Relaxed surfaces of Ge3Nb4C6Ta4 (P-6m2)

Miller indices refer to the conventional cell with roughly a = 3.2 Å, c = 25.5 Å. A slab's termination, or an adsorbate's site, needn't be the most stable one. Unless it was free, the lattice is the bulk crystal's, which may come from another functional.

A (0001) slab (6 C, 3 Ge, 4 Nb and 4 Ta atoms), relaxed in r2SCAN:
17
Lattice="3.1734 0 0 -1.5867 2.7482 0 0 0 38.1604" pbc="T T F"
Ge 1.587 0.916 7.174
Nb 0 1.832 9.468
C 0 0 10.65
Ta 1.587 0.916 11.909
C 0 1.832 13.234
Ta 0 0 14.564
C 1.587 0.916 15.803
Nb 0 1.832 16.992
Ge 0 0 19.08
Nb 0 1.832 21.169
C 1.587 0.916 22.357
Ta 0 0 23.597
C 0 1.832 24.926
Ta 1.587 0.916 26.252
C 0 0 27.51
Nb 0 1.832 28.692
Ge 1.587 0.916 30.986
